Relaxed point defects in AgCuIn2Sn2S8 (C2221)

Each is one defect in a periodic cell, named by the atoms that it adds and removes. Nearby atoms may have rearranged, and its site needn't be the most stable one. Unless it was free, the lattice is the bulk crystal's, which may come from another functional.

In in place of one Sn atom (Ag8Cu8In17S64Sn15, charge -1), relaxed in r2SCAN+rVV10:
112
Lattice="-10.6359 0 10.6118 -10.6359 0 -10.6118 0 -10.6409 10.6118" pbc="T T T"
S -9.377 -1.453 -6.692
In -11.959 -1.31 -6.619
Ag -7.964 -0.015 -5.285
S -9.302 -4.049 -4.037
Sn -14.612 -1.346 -3.98
S -12.035 -1.321 -3.98
S -6.536 -1.395 -3.87
Cu -10.638 -2.703 -2.66
S -9.41 -6.705 -1.429
S -6.576 -3.874 -1.383
S -14.734 -1.393 -1.429
S -4.094 -1.39 -1.429
Sn -11.979 -6.658 -1.327
In -14.637 -4.013 -1.323
S -11.973 -4.045 -1.272
Sn -17.299 -1.352 -1.331
S -9.244 -1.322 -1.321
Sn -6.666 -1.339 -1.324
Ag -7.989 -5.323 0.023
Ag -13.322 -0.015 0.019
Ag -2.669 -0.004 0.01
S -9.245 -9.327 1.321
In -14.628 -6.635 1.316
S -11.969 -6.6 1.267
S -14.564 -4.003 1.324
Sn -11.979 -3.984 1.333
S -3.926 -3.999 1.325
In -19.949 -1.316 1.32
S -17.288 -1.278 1.271
In -9.312 -1.313 1.316
S -6.644 -1.278 1.272
S -6.574 -6.776 1.394
S -9.419 -3.929 1.432
S -11.899 -1.458 1.387
S -1.257 -1.456 1.389
Cu -10.633 -7.93 2.634
Cu -15.959 -2.619 2.648
Cu -5.319 -2.616 2.647
S -6.549 -9.266 3.881
S -14.696 -6.773 3.916
S -4.063 -6.773 3.913
S -11.866 -3.945 3.877
S -1.231 -3.937 3.874
S -9.377 -1.456 3.91
Sn -14.605 -9.303 3.982
S -12.029 -9.323 3.973
In -17.276 -6.643 3.985
S -9.289 -6.581 3.99
In -6.659 -6.634 4.011
Sn -19.938 -3.98 3.975
S -17.355 -4.011 3.984
Sn -9.289 -4.001 3.996
S -6.708 -4 3.973
S -14.62 -1.278 4.032
In -11.955 -1.325 3.987
S -3.984 -1.276 4.029
Ag -13.284 -5.333 5.322
Ag -2.652 -5.326 5.316
Ag -7.958 -0.018 5.311
S -14.62 -9.374 6.579
S -3.978 -9.373 6.575
In -11.942 -9.317 6.633
Sn -19.927 -6.667 6.633
In -9.285 -6.667 6.628
S -17.346 -6.644 6.631
S -6.662 -6.633 6.619
In -17.275 -4.013 6.629
S -9.291 -4.006 6.563
In -6.664 -4.038 6.623
Sn -14.607 -1.347 6.633
S -12.028 -1.32 6.631
S -9.395 -9.24 6.706
S -1.222 -6.711 6.736
S -14.696 -3.875 6.692
S -4.069 -3.872 6.692
S -6.539 -1.4 6.737
S -11.9 -6.731 6.753
Cu -5.307 -8.025 7.942
Cu -10.633 -2.693 7.949
Cu -15.952 -8.029 7.955
S -11.91 -9.21 9.241
S -1.257 -9.193 9.222
S -9.431 -6.727 9.221
S -6.584 -3.881 9.232
S -17.286 -9.373 9.344
S -6.645 -9.366 9.335
In -19.944 -9.329 9.291
In -9.32 -9.317 9.271
Sn -11.963 -6.677 9.268
S -14.56 -6.643 9.295
S -3.919 -6.643 9.285
In -14.624 -4.018 9.292
S -11.967 -4.044 9.338
S -9.243 -1.315 9.29
Ag -8 -5.335 10.63
Sn -17.301 -9.299 11.947
S -9.247 -9.326 11.934
Sn -6.671 -9.306 11.931
In -14.63 -6.635 11.928
S -11.977 -6.598 11.884
Sn -11.983 -3.989 11.932
S -14.738 -9.262 12.045
S -4.1 -9.257 12.042
S -6.573 -6.778 11.998
S -9.417 -3.937 12.043
Cu -10.642 -7.939 13.255
S -6.54 -9.264 14.483
Sn -14.619 -9.299 14.589
S -12.036 -9.332 14.589
S -9.302 -6.597 14.644
In -11.957 -9.334 17.23
S -9.374 -9.196 17.3
